Relaxed structures from a DFT study of an adlayer of CHC on Rh(211)

They can include metastable forms and reference structures, such as a clean host or a free molecule. Learned potentials proposed many of the starting structures, and made any amorphous part.

A slab (C2HRh72), relaxed in rev-vdW-DF2 with the first 36 atoms held:
75
Lattice="10.4379 0 0 -2.0876 10.227 0 0 0 27.5" pbc="T T F"
Rh 9.394 0.852 6
Rh 7.307 2.557 6
Rh 5.219 4.261 6
Rh 3.131 5.966 6
Rh 1.044 7.67 6
Rh -1.044 9.375 6
Rh 3.479 0 6.778
Rh 1.392 1.704 6.778
Rh -0.696 3.409 6.778
Rh 7.654 5.114 6.778
Rh 5.567 6.818 6.778
Rh 3.479 8.523 6.778
Rh 5.915 0.852 7.556
Rh 3.827 2.557 7.556
Rh 1.74 4.261 7.556
Rh -0.348 5.966 7.556
Rh 8.002 7.67 7.556
Rh 5.915 9.375 7.556
Rh 0 0 8.334
Rh 8.35 1.704 8.334
Rh 6.263 3.409 8.334
Rh 4.175 5.114 8.334
Rh 2.088 6.818 8.334
Rh 0 8.523 8.334
Rh 2.436 0.852 9.112
Rh 0.348 2.557 9.112
Rh 8.698 4.261 9.112
Rh 6.611 5.966 9.112
Rh 4.523 7.67 9.112
Rh 2.436 9.375 9.112
Rh 6.959 0 9.89
Rh 4.871 1.704 9.89
Rh 2.783 3.409 9.89
Rh 0.696 5.114 9.89
Rh -1.392 6.818 9.89
Rh 6.959 8.523 9.89
Rh 9.39 0.848 10.644
Rh 5.215 4.238 10.63
Rh 3.124 5.956 10.635
Rh 1.022 7.662 10.63
Rh 7.299 2.538 10.655
Rh -1.061 9.364 10.655
Rh 1.375 1.684 11.401
Rh 9.725 3.388 11.401
Rh 7.637 5.087 11.397
Rh 5.546 6.797 11.411
Rh 3.463 8.498 11.411
Rh 1.369 10.204 11.397
Rh 5.916 0.849 12.18
Rh 3.824 2.564 12.183
Rh 1.732 4.252 12.17
Rh -0.34 5.964 12.183
Rh 7.999 7.671 12.18
Rh 5.91 9.369 12.176
Rh 10.435 0 13.044
Rh 8.351 1.702 13.044
Rh 6.257 3.403 13.021
Rh 4.205 5.092 13.028
Rh 2.061 6.844 13.029
Rh -0.004 8.516 13.021
Rh 2.423 0.83 13.695
Rh 0.336 2.542 13.697
Rh 8.679 4.244 13.695
Rh 6.655 5.951 13.709
Rh 2.412 9.415 13.709
Rh 4.488 7.628 13.862
Rh 4.826 1.679 14.417
Rh 9.03 6.769 14.417
Rh 6.918 8.471 14.411
Rh 4.828 10.176 14.411
Rh 2.757 3.404 14.479
Rh 0.697 5.086 14.478
C 3.281 6.148 14.488
C 2.578 5.288 15.361
H 2.635 5.358 16.459

A slab (C2HRh72), relaxed in rev-vdW-DF2 with the first 36 atoms held:
75
Lattice="10.4379 0 0 -2.0876 10.227 0 0 0 27.5" pbc="T T F"
Rh 9.394 0.852 6
Rh 7.307 2.557 6
Rh 5.219 4.261 6
Rh 3.131 5.966 6
Rh 1.044 7.67 6
Rh -1.044 9.375 6
Rh 3.479 0 6.778
Rh 1.392 1.704 6.778
Rh -0.696 3.409 6.778
Rh 7.654 5.114 6.778
Rh 5.567 6.818 6.778
Rh 3.479 8.523 6.778
Rh 5.915 0.852 7.556
Rh 3.827 2.557 7.556
Rh 1.74 4.261 7.556
Rh -0.348 5.966 7.556
Rh 8.002 7.67 7.556
Rh 5.915 9.375 7.556
Rh 0 0 8.334
Rh 8.35 1.704 8.334
Rh 6.263 3.409 8.334
Rh 4.175 5.114 8.334
Rh 2.088 6.818 8.334
Rh 0 8.523 8.334
Rh 2.436 0.852 9.112
Rh 0.348 2.557 9.112
Rh 8.698 4.261 9.112
Rh 6.611 5.966 9.112
Rh 4.523 7.67 9.112
Rh 2.436 9.375 9.112
Rh 6.959 0 9.89
Rh 4.871 1.704 9.89
Rh 2.783 3.409 9.89
Rh 0.696 5.114 9.89
Rh -1.392 6.818 9.89
Rh 6.959 8.523 9.89
Rh 5.215 4.258 10.643
Rh 1.034 7.654 10.641
Rh -1.053 9.366 10.64
Rh 9.381 0.84 10.659
Rh 7.29 2.546 10.654
Rh 3.12 5.95 10.653
Rh 1.379 1.679 11.409
Rh 9.722 3.387 11.396
Rh 7.633 5.09 11.402
Rh 5.544 6.795 11.401
Rh 3.458 8.498 11.395
Rh 1.367 10.204 11.408
Rh 5.909 0.853 12.177
Rh 3.819 2.553 12.174
Rh 1.74 4.26 12.179
Rh -0.354 5.961 12.177
Rh 7.987 7.654 12.15
Rh 5.911 9.374 12.181
Rh 8.338 1.7 13.03
Rh 6.255 3.408 13.043
Rh 4.174 5.112 13.036
Rh 2.08 6.816 13.029
Rh 0.015 8.515 13.035
Rh 10.423 0.037 13.082
Rh 0.325 2.607 13.709
Rh 8.679 4.246 13.693
Rh 6.599 5.947 13.704
Rh 4.498 7.651 13.688
Rh 2.45 9.364 13.704
Rh 2.437 0.829 13.83
Rh 4.839 1.66 14.415
Rh 2.753 3.391 14.416
Rh 0.65 5.089 14.417
Rh 6.928 8.473 14.444
Rh 4.838 10.169 14.415
Rh 9.029 6.809 14.451
C -1.377 8.846 14.593
C -1.08 10.158 14.976
H 0.681 0.418 15.904

A slab (C6H3Rh72), relaxed in rev-vdW-DF2 with the first 36 atoms held:
81
Lattice="10.4379 0 0 -2.0876 10.227 0 0 0 27.5" pbc="T T F"
Rh 9.394 0.852 6
Rh 7.307 2.557 6
Rh 5.219 4.261 6
Rh 3.131 5.966 6
Rh 1.044 7.67 6
Rh -1.044 9.375 6
Rh 3.479 0 6.778
Rh 1.392 1.704 6.778
Rh -0.696 3.409 6.778
Rh 7.654 5.114 6.778
Rh 5.567 6.818 6.778
Rh 3.479 8.523 6.778
Rh 5.915 0.852 7.556
Rh 3.827 2.557 7.556
Rh 1.74 4.261 7.556
Rh -0.348 5.966 7.556
Rh 8.002 7.67 7.556
Rh 5.915 9.375 7.556
Rh 0 0 8.334
Rh 8.35 1.704 8.334
Rh 6.263 3.409 8.334
Rh 4.175 5.114 8.334
Rh 2.088 6.818 8.334
Rh 0 8.523 8.334
Rh 2.436 0.852 9.112
Rh 0.348 2.557 9.112
Rh 8.698 4.261 9.112
Rh 6.611 5.966 9.112
Rh 4.523 7.67 9.112
Rh 2.436 9.375 9.112
Rh 6.959 0 9.89
Rh 4.871 1.704 9.89
Rh 2.783 3.409 9.89
Rh 0.696 5.114 9.89
Rh -1.392 6.818 9.89
Rh 6.959 8.523 9.89
Rh 9.386 0.842 10.632
Rh 7.296 2.544 10.609
Rh 5.211 4.251 10.632
Rh 3.121 5.953 10.609
Rh 1.036 7.66 10.632
Rh -1.054 9.362 10.609
Rh 1.373 1.689 11.419
Rh 9.731 3.388 11.419
Rh 7.636 5.098 11.419
Rh 5.555 6.797 11.419
Rh 3.46 8.507 11.419
Rh 1.38 10.206 11.419
Rh 5.918 0.856 12.194
Rh 3.819 2.546 12.168
Rh 1.743 4.265 12.193
Rh -0.357 5.955 12.168
Rh 8.006 7.674 12.194
Rh 5.906 9.364 12.168
Rh 8.328 1.721 13.012
Rh 6.283 3.391 13.012
Rh 4.153 5.13 13.011
Rh 2.108 6.799 13.012
Rh -0.022 8.539 13.012
Rh -2.068 10.208 13.012
Rh 2.448 0.868 13.728
Rh 8.711 4.277 13.728
Rh 4.536 7.686 13.728
Rh 0.301 2.498 13.871
Rh 6.564 5.908 13.872
Rh 2.388 9.317 13.871
C 9.536 1.025 14.498
Rh 4.837 1.689 14.48
Rh 2.775 3.372 14.48
C 5.36 4.435 14.497
Rh 0.662 5.098 14.48
Rh 9.037 6.781 14.48
C 1.185 7.843 14.498
Rh 6.924 8.507 14.48
Rh 4.862 10.19 14.48
C 8.835 0.168 15.365
C 4.661 3.577 15.365
C 0.485 6.986 15.366
H 8.892 0.238 16.463
H 4.717 3.646 16.463
H 0.541 7.055 16.463

A slab (C6H3Rh72), relaxed in rev-vdW-DF2 with the first 36 atoms held:
81
Lattice="10.4379 0 0 -2.0876 10.227 0 0 0 27.5" pbc="T T F"
Rh 9.394 0.852 6
Rh 7.307 2.557 6
Rh 5.219 4.261 6
Rh 3.131 5.966 6
Rh 1.044 7.67 6
Rh -1.044 9.375 6
Rh 3.479 0 6.778
Rh 1.392 1.704 6.778
Rh -0.696 3.409 6.778
Rh 7.654 5.114 6.778
Rh 5.567 6.818 6.778
Rh 3.479 8.523 6.778
Rh 5.915 0.852 7.556
Rh 3.827 2.557 7.556
Rh 1.74 4.261 7.556
Rh -0.348 5.966 7.556
Rh 8.002 7.67 7.556
Rh 5.915 9.375 7.556
Rh 0 0 8.334
Rh 8.35 1.704 8.334
Rh 6.263 3.409 8.334
Rh 4.175 5.114 8.334
Rh 2.088 6.818 8.334
Rh 0 8.523 8.334
Rh 2.436 0.852 9.112
Rh 0.348 2.557 9.112
Rh 8.698 4.261 9.112
Rh 6.611 5.966 9.112
Rh 4.523 7.67 9.112
Rh 2.436 9.375 9.112
Rh 6.959 0 9.89
Rh 4.871 1.704 9.89
Rh 2.783 3.409 9.89
Rh 0.696 5.114 9.89
Rh -1.392 6.818 9.89
Rh 6.959 8.523 9.89
Rh 9.387 0.84 10.637
Rh 7.307 2.541 10.615
Rh 5.214 4.248 10.632
Rh 3.122 5.951 10.608
Rh 1.036 7.661 10.632
Rh -1.057 9.373 10.63
Rh 1.37 1.694 11.419
Rh 9.728 3.383 11.414
Rh 7.636 5.096 11.42
Rh 5.556 6.792 11.42
Rh 3.46 8.502 11.42
Rh 1.38 10.207 11.42
Rh 5.902 9.355 12.148
Rh 5.907 0.851 12.186
Rh 3.82 2.546 12.169
Rh 1.747 4.266 12.193
Rh -0.355 5.951 12.167
Rh 8.009 7.664 12.187
Rh 8.346 1.714 13.025
Rh 6.29 3.38 13.015
Rh 4.161 5.128 13.008
Rh 2.109 6.798 13.011
Rh -0.024 8.527 13.015
Rh -2.056 10.22 13.062
Rh 2.46 0.87 13.728
Rh 8.726 4.252 13.722
Rh 4.535 7.684 13.736
Rh 0.319 2.532 13.852
Rh 6.56 5.907 13.866
Rh 2.405 9.305 13.868
Rh 6.924 8.479 14.441
Rh 4.859 10.209 14.448
Rh 4.838 1.683 14.477
Rh 2.796 3.384 14.479
C 5.37 4.43 14.494
Rh 0.674 5.107 14.484
Rh 9.033 6.769 14.475
C 1.184 7.848 14.5
C 8.942 0.414 14.599
C 10.171 0.949 14.988
C 4.672 3.573 15.366
C 0.476 6.995 15.367
H 0.281 0.71 15.909
H 4.74 3.635 16.463
H 0.525 7.066 16.465

A slab (C6H3Rh72), relaxed in rev-vdW-DF2 with the first 36 atoms held:
81
Lattice="10.4379 0 0 -2.0876 10.227 0 0 0 27.5" pbc="T T F"
Rh 9.394 0.852 6
Rh 7.307 2.557 6
Rh 5.219 4.261 6
Rh 3.131 5.966 6
Rh 1.044 7.67 6
Rh -1.044 9.375 6
Rh 3.479 0 6.778
Rh 1.392 1.704 6.778
Rh -0.696 3.409 6.778
Rh 7.654 5.114 6.778
Rh 5.567 6.818 6.778
Rh 3.479 8.523 6.778
Rh 5.915 0.852 7.556
Rh 3.827 2.557 7.556
Rh 1.74 4.261 7.556
Rh -0.348 5.966 7.556
Rh 8.002 7.67 7.556
Rh 5.915 9.375 7.556
Rh 0 0 8.334
Rh 8.35 1.704 8.334
Rh 6.263 3.409 8.334
Rh 4.175 5.114 8.334
Rh 2.088 6.818 8.334
Rh 0 8.523 8.334
Rh 2.436 0.852 9.112
Rh 0.348 2.557 9.112
Rh 8.698 4.261 9.112
Rh 6.611 5.966 9.112
Rh 4.523 7.67 9.112
Rh 2.436 9.375 9.112
Rh 6.959 0 9.89
Rh 4.871 1.704 9.89
Rh 2.783 3.409 9.89
Rh 0.696 5.114 9.89
Rh -1.392 6.818 9.89
Rh 6.959 8.523 9.89
Rh 9.392 0.826 10.62
Rh 7.31 2.55 10.612
Rh 5.207 4.251 10.617
Rh 3.109 5.948 10.607
Rh 1.043 7.675 10.621
Rh -1.054 9.374 10.617
Rh 1.374 1.685 11.41
Rh 9.728 3.389 11.416
Rh 7.642 5.098 11.432
Rh 5.55 6.795 11.418
Rh 3.462 8.507 11.424
Rh 1.383 10.214 11.421
Rh 5.901 0.848 12.183
Rh 3.833 2.543 12.182
Rh 1.737 4.272 12.197
Rh -0.365 5.952 12.168
Rh 8.009 7.666 12.182
Rh 5.922 9.379 12.186
Rh 8.369 1.667 12.992
Rh 4.142 5.122 12.98
Rh 2.106 6.809 13.015
Rh -0.025 8.542 13.022
Rh -2.082 10.216 13.01
Rh 6.271 3.42 13.056
Rh 2.411 0.875 13.715
Rh 0.383 2.529 13.721
Rh 4.544 7.701 13.733
Rh 8.716 4.191 13.877
Rh 6.535 5.975 13.883
Rh 2.389 9.335 13.863
Rh 6.943 8.493 14.417
C 7.566 2.69 14.501
Rh 2.791 3.381 14.468
C 5.3 4.538 14.509
Rh 0.665 5.111 14.487
Rh 9.034 6.755 14.468
C 1.183 7.861 14.49
Rh 4.814 10.218 14.459
Rh 4.927 1.765 14.622
C 6.886 1.826 15.393
C 4.594 3.698 15.402
C 0.479 7.001 15.358
H 7.026 1.868 16.485
H 4.618 3.834 16.495
H 0.523 7.08 16.456

A slab (C8H4Rh72), relaxed in rev-vdW-DF2 with the first 36 atoms held:
84
Lattice="10.4379 0 0 -2.0876 10.227 0 0 0 27.5" pbc="T T F"
Rh 9.394 0.852 6
Rh 7.307 2.557 6
Rh 5.219 4.261 6
Rh 3.131 5.966 6
Rh 1.044 7.67 6
Rh -1.044 9.375 6
Rh 3.479 0 6.778
Rh 1.392 1.704 6.778
Rh -0.696 3.409 6.778
Rh 7.654 5.114 6.778
Rh 5.567 6.818 6.778
Rh 3.479 8.523 6.778
Rh 5.915 0.852 7.556
Rh 3.827 2.557 7.556
Rh 1.74 4.261 7.556
Rh -0.348 5.966 7.556
Rh 8.002 7.67 7.556
Rh 5.915 9.375 7.556
Rh 0 0 8.334
Rh 8.35 1.704 8.334
Rh 6.263 3.409 8.334
Rh 4.175 5.114 8.334
Rh 2.088 6.818 8.334
Rh 0 8.523 8.334
Rh 2.436 0.852 9.112
Rh 0.348 2.557 9.112
Rh 8.698 4.261 9.112
Rh 6.611 5.966 9.112
Rh 4.523 7.67 9.112
Rh 2.436 9.375 9.112
Rh 6.959 0 9.89
Rh 4.871 1.704 9.89
Rh 2.783 3.409 9.89
Rh 0.696 5.114 9.89
Rh -1.392 6.818 9.89
Rh 6.959 8.523 9.89
Rh 9.391 0.855 10.608
Rh 7.288 2.534 10.598
Rh 5.222 4.259 10.608
Rh 3.128 5.968 10.608
Rh 1.025 7.647 10.598
Rh -1.041 9.372 10.608
Rh 1.383 1.694 11.435
Rh 9.727 3.391 11.425
Rh 7.64 5.095 11.425
Rh 5.558 6.807 11.435
Rh 3.464 8.505 11.425
Rh 1.378 10.208 11.425
Rh 5.919 0.858 12.194
Rh 3.807 2.553 12.182
Rh 1.74 4.241 12.182
Rh -0.343 5.971 12.194
Rh 7.982 7.666 12.182
Rh 5.915 9.354 12.182
Rh 0.005 0.006 13.047
Rh 8.322 1.711 12.982
Rh 6.275 3.383 12.982
Rh 4.18 5.119 13.047
Rh 2.06 6.824 12.982
Rh 0.012 8.497 12.982
Rh 8.717 4.284 13.739
Rh 2.454 9.397 13.74
Rh 2.44 0.79 13.875
Rh 0.286 2.549 13.875
Rh 6.615 5.904 13.875
Rh 4.461 7.662 13.875
C 9.481 1.129 14.504
Rh 4.823 1.702 14.469
C 5.472 4.402 14.504
Rh 0.702 5.066 14.469
C 3.218 6.243 14.504
Rh 8.999 6.815 14.469
C -0.79 9.516 14.504
Rh 4.878 10.179 14.469
Rh 2.828 3.464 14.622
Rh 7.003 8.577 14.622
C 8.769 0.291 15.393
C 4.793 3.536 15.393
C 2.506 5.404 15.393
C -1.469 8.65 15.393
H 8.789 0.428 16.486
H 4.922 3.585 16.486
H 2.527 5.541 16.486
H -1.339 8.698 16.486

A slab (C8H4Rh72), relaxed in rev-vdW-DF2 with the first 36 atoms held:
84
Lattice="10.4379 0 0 -2.0876 10.227 0 0 0 27.5" pbc="T T F"
Rh 9.394 0.852 6
Rh 7.307 2.557 6
Rh 5.219 4.261 6
Rh 3.131 5.966 6
Rh 1.044 7.67 6
Rh -1.044 9.375 6
Rh 3.479 0 6.778
Rh 1.392 1.704 6.778
Rh -0.696 3.409 6.778
Rh 7.654 5.114 6.778
Rh 5.567 6.818 6.778
Rh 3.479 8.523 6.778
Rh 5.915 0.852 7.556
Rh 3.827 2.557 7.556
Rh 1.74 4.261 7.556
Rh -0.348 5.966 7.556
Rh 8.002 7.67 7.556
Rh 5.915 9.375 7.556
Rh 0 0 8.334
Rh 8.35 1.704 8.334
Rh 6.263 3.409 8.334
Rh 4.175 5.114 8.334
Rh 2.088 6.818 8.334
Rh 0 8.523 8.334
Rh 2.436 0.852 9.112
Rh 0.348 2.557 9.112
Rh 8.698 4.261 9.112
Rh 6.611 5.966 9.112
Rh 4.523 7.67 9.112
Rh 2.436 9.375 9.112
Rh 6.959 0 9.89
Rh 4.871 1.704 9.89
Rh 2.783 3.409 9.89
Rh 0.696 5.114 9.89
Rh -1.392 6.818 9.89
Rh 6.959 8.523 9.89
Rh 9.39 0.837 10.599
Rh 7.302 2.54 10.611
Rh 5.214 4.255 10.609
Rh 3.116 5.958 10.611
Rh 1.03 7.664 10.599
Rh -1.041 9.378 10.618
Rh 1.384 1.692 11.423
Rh 9.727 3.394 11.424
Rh 7.643 5.094 11.432
Rh 5.55 6.803 11.432
Rh 3.467 8.505 11.424
Rh 1.381 10.217 11.423
Rh 5.908 0.848 12.178
Rh 3.814 2.54 12.209
Rh 1.737 4.253 12.178
Rh -0.358 5.98 12.19
Rh 7.988 7.653 12.166
Rh 5.931 9.367 12.19
Rh 10.428 0.019 13.015
Rh 8.376 1.664 12.978
Rh 6.27 3.394 13.029
Rh 4.159 5.118 13.029
Rh 2.043 6.835 12.978
Rh 0.02 8.517 13.015
Rh 0.383 2.569 13.727
Rh 2.44 9.412 13.727
Rh 2.397 0.806 13.86
Rh 8.702 4.186 13.879
Rh 6.589 5.939 13.895
Rh 4.448 7.659 13.879
C 7.582 2.67 14.507
C 5.394 4.476 14.5
Rh 0.679 5.074 14.463
C 3.187 6.258 14.507
Rh 8.997 6.798 14.479
Rh 6.949 8.47 14.479
C -0.892 9.561 14.501
Rh 4.836 10.202 14.463
Rh 4.93 1.753 14.624
Rh 2.819 3.477 14.624
C 6.903 1.806 15.393
C 4.71 3.638 15.429
C 2.476 5.421 15.393
C -1.598 8.696 15.355
H 7.042 1.847 16.485
H 4.817 3.768 16.518
H 2.488 5.565 16.485
H -1.549 8.757 16.454

A slab (C8H4Rh72), relaxed in rev-vdW-DF2 with the first 36 atoms held:
84
Lattice="10.4379 0 0 -2.0876 10.227 0 0 0 27.5" pbc="T T F"
Rh 9.394 0.852 6
Rh 7.307 2.557 6
Rh 5.219 4.261 6
Rh 3.131 5.966 6
Rh 1.044 7.67 6
Rh -1.044 9.375 6
Rh 3.479 0 6.778
Rh 1.392 1.704 6.778
Rh -0.696 3.409 6.778
Rh 7.654 5.114 6.778
Rh 5.567 6.818 6.778
Rh 3.479 8.523 6.778
Rh 5.915 0.852 7.556
Rh 3.827 2.557 7.556
Rh 1.74 4.261 7.556
Rh -0.348 5.966 7.556
Rh 8.002 7.67 7.556
Rh 5.915 9.375 7.556
Rh 0 0 8.334
Rh 8.35 1.704 8.334
Rh 6.263 3.409 8.334
Rh 4.175 5.114 8.334
Rh 2.088 6.818 8.334
Rh 0 8.523 8.334
Rh 2.436 0.852 9.112
Rh 0.348 2.557 9.112
Rh 8.698 4.261 9.112
Rh 6.611 5.966 9.112
Rh 4.523 7.67 9.112
Rh 2.436 9.375 9.112
Rh 6.959 0 9.89
Rh 4.871 1.704 9.89
Rh 2.783 3.409 9.89
Rh 0.696 5.114 9.89
Rh -1.392 6.818 9.89
Rh 6.959 8.523 9.89
Rh 9.385 0.843 10.635
Rh 7.296 2.547 10.606
Rh 5.212 4.253 10.628
Rh 3.124 5.954 10.606
Rh 1.036 7.659 10.635
Rh -1.052 9.365 10.614
Rh 1.374 1.694 11.415
Rh 9.727 3.401 11.415
Rh 7.633 5.104 11.44
Rh 5.562 6.795 11.439
Rh 3.474 8.507 11.415
Rh 1.385 10.208 11.415
Rh 5.925 0.849 12.191
Rh 3.818 2.545 12.17
Rh 1.734 4.271 12.191
Rh -0.365 5.968 12.195
Rh 8.013 7.684 12.19
Rh 5.92 9.358 12.195
Rh 8.329 1.726 13
Rh 6.279 3.382 13.01
Rh 4.146 5.125 13.01
Rh 2.114 6.801 13
Rh -0.018 8.542 13.022
Rh -2.064 10.213 13.022
Rh 2.448 0.867 13.726
Rh 8.723 4.266 13.73
Rh 4.523 7.695 13.729
Rh 0.31 2.517 13.849
Rh 2.404 9.33 13.849
Rh 6.514 5.847 13.998
C 9.545 1.075 14.498
Rh 4.832 1.674 14.481
Rh 2.762 3.365 14.481
C 5.303 4.365 14.504
Rh 0.674 5.105 14.48
C 1.232 7.862 14.498
Rh 4.866 10.204 14.479
Rh -1.317 6.845 14.611
Rh 6.97 8.602 14.612
C 8.795 0.303 15.4
C 4.623 3.531 15.4
C 0.624 6.974 15.401
C 7.239 6.738 15.522
C 7.963 7.619 16.226
H 8.805 0.469 16.487
H 4.694 3.615 16.494
H 0.78 7.021 16.488
H 8.211 7.919 17.239

A slab (C8H4Rh72), relaxed in rev-vdW-DF2 with the first 36 atoms held:
84
Lattice="10.4379 0 0 -2.0876 10.227 0 0 0 27.5" pbc="T T F"
Rh 9.394 0.852 6
Rh 7.307 2.557 6
Rh 5.219 4.261 6
Rh 3.131 5.966 6
Rh 1.044 7.67 6
Rh -1.044 9.375 6
Rh 3.479 0 6.778
Rh 1.392 1.704 6.778
Rh -0.696 3.409 6.778
Rh 7.654 5.114 6.778
Rh 5.567 6.818 6.778
Rh 3.479 8.523 6.778
Rh 5.915 0.852 7.556
Rh 3.827 2.557 7.556
Rh 1.74 4.261 7.556
Rh -0.348 5.966 7.556
Rh 8.002 7.67 7.556
Rh 5.915 9.375 7.556
Rh 0 0 8.334
Rh 8.35 1.704 8.334
Rh 6.263 3.409 8.334
Rh 4.175 5.114 8.334
Rh 2.088 6.818 8.334
Rh 0 8.523 8.334
Rh 2.436 0.852 9.112
Rh 0.348 2.557 9.112
Rh 8.698 4.261 9.112
Rh 6.611 5.966 9.112
Rh 4.523 7.67 9.112
Rh 2.436 9.375 9.112
Rh 6.959 0 9.89
Rh 4.871 1.704 9.89
Rh 2.783 3.409 9.89
Rh 0.696 5.114 9.89
Rh -1.392 6.818 9.89
Rh 6.959 8.523 9.89
Rh 9.386 0.84 10.605
Rh 7.302 2.551 10.629
Rh 5.216 4.249 10.607
Rh 3.125 5.955 10.635
Rh 1.036 7.658 10.616
Rh -1.052 9.363 10.636
Rh 1.379 1.692 11.423
Rh 9.725 3.395 11.432
Rh 7.654 5.087 11.442
Rh 5.561 6.804 11.416
Rh 3.478 8.509 11.407
Rh 1.378 10.213 11.416
Rh 5.91 0.841 12.168
Rh 3.835 2.562 12.189
Rh 1.725 4.252 12.181
Rh -0.337 5.981 12.193
Rh 8.004 7.647 12.196
Rh 5.924 9.376 12.189
Rh 10.42 0.017 13.005
Rh 8.371 1.673 13.011
Rh 6.248 3.427 13.014
Rh 4.202 5.093 13
Rh 2.071 6.826 13.014
Rh 0.023 8.501 13.023
Rh 0.384 2.543 13.741
Rh 6.604 5.993 13.733
Rh 2.451 9.379 13.723
Rh 2.402 0.793 13.853
Rh 4.479 7.616 13.853
Rh 8.638 4.153 14.002
Rh 4.857 1.652 14.477
C 7.394 2.662 14.489
Rh 2.794 3.375 14.48
C 3.298 6.144 14.497
Rh 6.933 8.512 14.48
C -0.896 9.578 14.503
Rh 4.831 10.193 14.482
Rh 0.771 5.08 14.575
Rh 8.998 6.892 14.579
C 6.721 1.83 15.394
C 2.7 5.242 15.391
C -1.654 8.808 15.4
C -0.972 5.401 15.662
C -0.703 4.082 15.8
H 6.785 1.92 16.489
H 2.835 5.276 16.482
H -1.64 8.946 16.491
H 9.745 3.346 16.601

A slab (C10H5Rh72), relaxed in rev-vdW-DF2 with the first 36 atoms held:
87
Lattice="10.4379 0 0 -2.0876 10.227 0 0 0 27.5" pbc="T T F"
Rh 9.394 0.852 6
Rh 7.307 2.557 6
Rh 5.219 4.261 6
Rh 3.131 5.966 6
Rh 1.044 7.67 6
Rh -1.044 9.375 6
Rh 3.479 0 6.778
Rh 1.392 1.704 6.778
Rh -0.696 3.409 6.778
Rh 7.654 5.114 6.778
Rh 5.567 6.818 6.778
Rh 3.479 8.523 6.778
Rh 5.915 0.852 7.556
Rh 3.827 2.557 7.556
Rh 1.74 4.261 7.556
Rh -0.348 5.966 7.556
Rh 8.002 7.67 7.556
Rh 5.915 9.375 7.556
Rh 0 0 8.334
Rh 8.35 1.704 8.334
Rh 6.263 3.409 8.334
Rh 4.175 5.114 8.334
Rh 2.088 6.818 8.334
Rh 0 8.523 8.334
Rh 2.436 0.852 9.112
Rh 0.348 2.557 9.112
Rh 8.698 4.261 9.112
Rh 6.611 5.966 9.112
Rh 4.523 7.67 9.112
Rh 2.436 9.375 9.112
Rh 6.959 0 9.89
Rh 4.871 1.704 9.89
Rh 2.783 3.409 9.89
Rh 0.696 5.114 9.89
Rh -1.392 6.818 9.89
Rh 6.959 8.523 9.89
Rh 9.396 0.852 10.607
Rh 7.293 2.537 10.599
Rh 5.225 4.258 10.607
Rh 3.126 5.965 10.612
Rh 1.035 7.658 10.605
Rh -1.04 9.372 10.616
Rh 9.729 3.392 11.435
Rh 7.65 5.097 11.432
Rh 5.567 6.805 11.428
Rh 3.474 8.507 11.418
Rh 1.379 10.215 11.427
Rh 1.376 1.702 11.453
Rh 5.918 0.851 12.187
Rh 3.807 2.551 12.187
Rh 1.729 4.234 12.196
Rh -0.328 5.985 12.16
Rh 7.995 7.654 12.211
Rh 5.924 9.347 12.181
Rh 8.324 1.675 12.972
Rh 6.273 3.372 12.973
Rh 4.185 5.112 13.039
Rh 2.067 6.819 12.992
Rh 0.012 8.49 13
Rh 0.017 0.019 13.059
Rh 8.679 4.241 13.735
Rh 2.447 9.387 13.738
Rh 2.447 0.803 13.882
Rh 6.598 5.917 13.857
Rh 4.476 7.67 13.856
Rh 0.262 2.539 14.054
C 9.457 1.063 14.51
Rh 4.848 1.684 14.468
C 5.494 4.401 14.495
C 3.266 6.249 14.506
C -0.787 9.524 14.517
Rh 4.865 10.171 14.467
Rh 2.888 3.454 14.649
Rh 0.824 5.125 14.568
Rh 9.012 6.83 14.574
Rh 7.002 8.566 14.626
C 8.736 0.259 15.418
C 4.849 3.521 15.394
C -0.968 5.156 15.444
C 2.649 5.385 15.439
C -1.489 8.703 15.432
C -0.75 3.788 15.574
H 8.762 0.405 16.509
H 9.486 3.176 16.459
H 5.008 3.563 16.484
H 2.74 5.501 16.529
H -1.394 8.811 16.522
